Relaxed structures from a DFT study of these cases:
- pseudomorphic Ir on TiN(111), with a full layer of O in the places of the next N
- Ir (Fm-3m)

They can include metastable forms and reference structures, such as a clean host or a free molecule. Learned potentials proposed many of the starting structures, and made any amorphous part.

Whole layers (IrN3O2Ti4, net moment 1.4 μB), relaxed in r2SCAN+rVV10 with the first 4 atoms held:
10
Lattice="2.5869 -1.4935 0 0 2.9871 0 0 0 31.2" pbc="T T F"
O 0 0 2
Ti 1.725 0 2.95
N 0.862 1.494 4.17
Ti 0 0 5.389
N 1.724 0 6.61
Ti 0.862 1.493 7.824
N 0 0 9.056
Ti 1.724 0.001 10.256
O 0.862 1.493 11.282
Ir 0.862 1.495 13.471

Whole layers (IrN3O2Ti4), relaxed in r2SCAN+rVV10 with the first 4 atoms held:
10
Lattice="2.5869 -1.4935 0 0 2.9871 0 0 0 31.2" pbc="T T F"
O 0 0 2
Ti 1.725 0 2.95
N 0.862 1.494 4.17
Ti 0 0 5.389
N 1.724 0 6.617
Ti 0.862 1.493 7.848
N 2.586 1.493 9.057
Ti 1.725 0 10.242
O 0.862 1.493 11.317
Ir 0.862 1.493 13.29

Whole layers (IrN3O2Ti4), relaxed in PBEsol with the first 4 atoms held:
10
Lattice="2.5869 -1.4935 0 0 2.9871 0 0 0 31.2" pbc="T T F"
O 0 0 2
Ti 1.725 0 2.95
N 0.862 1.494 4.17
Ti 0 0 5.389
N 1.724 0.001 6.605
Ti 0.862 1.495 7.826
N 2.586 -1.492 9.024
Ti 1.723 0.002 10.198
O 0.861 1.496 11.278
Ir 0.856 1.505 13.237

Whole layers (IrN3O2Ti4), relaxed in rev-vdW-DF2 with the first 4 atoms held:
10
Lattice="2.5869 -1.4935 0 0 2.9871 0 0 0 31.2" pbc="T T F"
O 0 0 2
Ti 1.725 0 2.95
N 0.862 1.494 4.17
Ti 0 0 5.389
N 1.724 0 6.622
Ti 0.862 1.495 7.853
N 2.586 -1.492 9.062
Ti 1.724 0.002 10.249
O 0.861 1.496 11.344
Ir 0.858 1.501 13.33

Whole layers (IrN3O2Ti4), relaxed in RPBE with the first 4 atoms held:
10
Lattice="2.5869 -1.4935 0 0 2.9871 0 0 0 31.2" pbc="T T F"
O 0 0 2
Ti 1.725 0 2.95
N 0.862 1.494 4.17
Ti 0 0 5.389
N 1.724 0 6.652
Ti 0.862 1.494 7.903
N 0 0 9.132
Ti 1.724 0 10.336
O 0.862 1.494 11.463
Ir 0.861 1.496 13.471

Whole layers (Ir2N3O2Ti4, net moment 1.4 μB), relaxed in r2SCAN+rVV10 with the first 4 atoms held:
11
Lattice="2.5869 -1.4935 0 0 2.9871 0 0 0 31.2" pbc="T T F"
O 0 0 2
Ti 1.725 0 2.95
N 0.862 1.494 4.17
Ti 0 0 5.389
N 1.725 0 6.613
Ti 0.862 1.493 7.845
N 0 2.986 9.063
Ti 1.725 -0.001 10.235
O 0.862 1.492 11.321
Ir 0.863 1.491 13.409
Ir 1.725 -0.003 15.329

Whole layers (Ir2N3O2Ti4, net moment 1.4 μB), relaxed in r2SCAN+rVV10 with the first 4 atoms held:
11
Lattice="2.5869 -1.4935 0 0 2.9871 0 0 0 31.2" pbc="T T F"
O 0 0 2
Ti 1.725 0 2.95
N 0.862 1.494 4.17
Ti 0 0 5.389
N 1.724 0 6.612
Ti 0.862 1.494 7.845
N 0 0 9.061
Ti 1.725 -0.001 10.234
O 0.862 1.494 11.318
Ir 0.862 1.493 13.404
Ir 0 0 15.322

Whole layers (Ir2N3O2Ti4, net moment 0.4 μB), relaxed in PBEsol with the first 4 atoms held:
11
Lattice="2.5869 -1.4935 0 0 2.9871 0 0 0 31.2" pbc="T T F"
O 0 0 2
Ti 1.725 0 2.95
N 0.862 1.494 4.17
Ti 0 0 5.389
N 1.724 0 6.599
Ti 0.862 1.494 7.82
N 2.586 -1.492 9.026
Ti 1.724 0.002 10.188
O 0.862 1.496 11.275
Ir 0.861 1.498 13.34
Ir 2.586 -1.489 15.263

Whole layers (Ir2N3O2Ti4), relaxed in rev-vdW-DF2 with the first 4 atoms held:
11
Lattice="2.5869 -1.4935 0 0 2.9871 0 0 0 31.2" pbc="T T F"
O 0 0 2
Ti 1.725 0 2.95
N 0.862 1.494 4.17
Ti 0 0 5.389
N 1.725 0 6.617
Ti 0.862 1.494 7.849
N 0 0 9.068
Ti 1.725 0 10.246
O 0.862 1.494 11.341
Ir 0.862 1.494 13.439
Ir 0 0 15.395

Whole layers (Ir2N3O2Ti4, net moment 0.7 μB), relaxed in RPBE with the first 4 atoms held:
11
Lattice="2.5869 -1.4935 0 0 2.9871 0 0 0 31.2" pbc="T T F"
O 0 0 2
Ti 1.725 0 2.95
N 0.862 1.494 4.17
Ti 0 0 5.389
N 1.725 0 6.647
Ti 0.862 1.493 7.899
N 0 2.986 9.138
Ti 1.725 -0.001 10.333
O 0.863 1.492 11.454
Ir 0.863 1.491 13.594
Ir 0.001 2.985 15.575

Whole layers (Ir3N3O2Ti4, net moment 2 μB), relaxed in r2SCAN+rVV10 with the first 4 atoms held:
12
Lattice="2.5869 -1.4935 0 0 2.9871 0 0 0 31.2" pbc="T T F"
O 0 0 2
Ti 1.725 0 2.95
N 0.862 1.494 4.17
Ti 0 0 5.389
N 1.724 0.001 6.614
Ti 0.862 1.495 7.847
N 2.586 -1.492 9.059
Ti 1.724 0.002 10.23
O 0.862 1.497 11.324
Ir 0.861 1.5 13.378
Ir 2.585 -1.487 15.345
Ir 0.86 1.5 17.308

Whole layers (Ir3N3O2Ti4), relaxed in r2SCAN+rVV10 with the first 4 atoms held:
12
Lattice="2.5869 -1.4935 0 0 2.9871 0 0 0 31.2" pbc="T T F"
O 0 0 2
Ti 1.725 0 2.95
N 0.862 1.494 4.17
Ti 0 0 5.389
N 1.725 0 6.613
Ti 0.862 1.494 7.842
N 0 0 9.059
Ti 1.724 0 10.238
O 0.863 1.493 11.313
Ir 0.862 1.493 13.396
Ir 0.001 2.986 15.388
Ir 1.725 -0.001 17.409

Whole layers (Ir3N3O2Ti4, net moment 2.2 μB), relaxed in r2SCAN+rVV10 with the first 4 atoms held:
12
Lattice="2.5869 -1.4935 0 0 2.9871 0 0 0 31.2" pbc="T T F"
O 0 0 2
Ti 1.725 0 2.95
N 0.862 1.494 4.17
Ti 0 0 5.389
N 1.724 0.001 6.614
Ti 0.861 1.495 7.846
N 2.586 -1.492 9.062
Ti 1.723 0.002 10.23
O 0.86 1.496 11.325
Ir 0.858 1.499 13.385
Ir 1.719 0.006 15.355
Ir 0.857 1.5 17.322

Whole layers (Ir3N3O2Ti4), relaxed in r2SCAN+rVV10 with the first 4 atoms held:
12
Lattice="2.5869 -1.4935 0 0 2.9871 0 0 0 31.2" pbc="T T F"
O 0 0 2
Ti 1.725 0 2.95
N 0.862 1.494 4.17
Ti 0 0 5.389
N 1.724 0 6.613
Ti 0.862 1.494 7.842
N 0 0 9.062
Ti 1.724 0.001 10.237
O 0.862 1.495 11.314
Ir 0.862 1.494 13.398
Ir 1.725 0 15.391
Ir 0 0 17.411

Whole layers (Ir3N3O2Ti4), relaxed in PBEsol with the first 4 atoms held:
12
Lattice="2.5869 -1.4935 0 0 2.9871 0 0 0 31.2" pbc="T T F"
O 0 0 2
Ti 1.725 0 2.95
N 0.862 1.494 4.17
Ti 0 0 5.389
N 1.724 0 6.6
Ti 0.862 1.494 7.821
N 2.587 -1.493 9.026
Ti 1.724 0.001 10.191
O 0.862 1.494 11.276
Ir 0.861 1.495 13.338
Ir 2.586 -1.492 15.327
Ir 1.723 0.002 17.342

Whole layers (Ir3N3O2Ti4), relaxed in rev-vdW-DF2 with the first 4 atoms held:
12
Lattice="2.5869 -1.4935 0 0 2.9871 0 0 0 31.2" pbc="T T F"
O 0 0 2
Ti 1.725 0 2.95
N 0.862 1.494 4.17
Ti 0 0 5.389
N 1.725 0 6.618
Ti 0.862 1.494 7.85
N 0 0 9.067
Ti 1.725 0 10.248
O 0.862 1.494 11.343
Ir 0.862 1.494 13.434
Ir 0 0 15.45
Ir 1.724 0 17.493

Whole layers (Ir3N3O2Ti4), relaxed in RPBE with the first 4 atoms held:
12
Lattice="2.5869 -1.4935 0 0 2.9871 0 0 0 31.2" pbc="T T F"
O 0 0 2
Ti 1.725 0 2.95
N 0.862 1.494 4.17
Ti 0 0 5.389
N 1.724 0 6.648
Ti 0.862 1.494 7.899
N 2.586 -1.493 9.136
Ti 1.724 0.001 10.334
O 0.862 1.494 11.454
Ir 0.861 1.496 13.587
Ir 2.585 -1.49 15.626
Ir 1.722 0.004 17.696
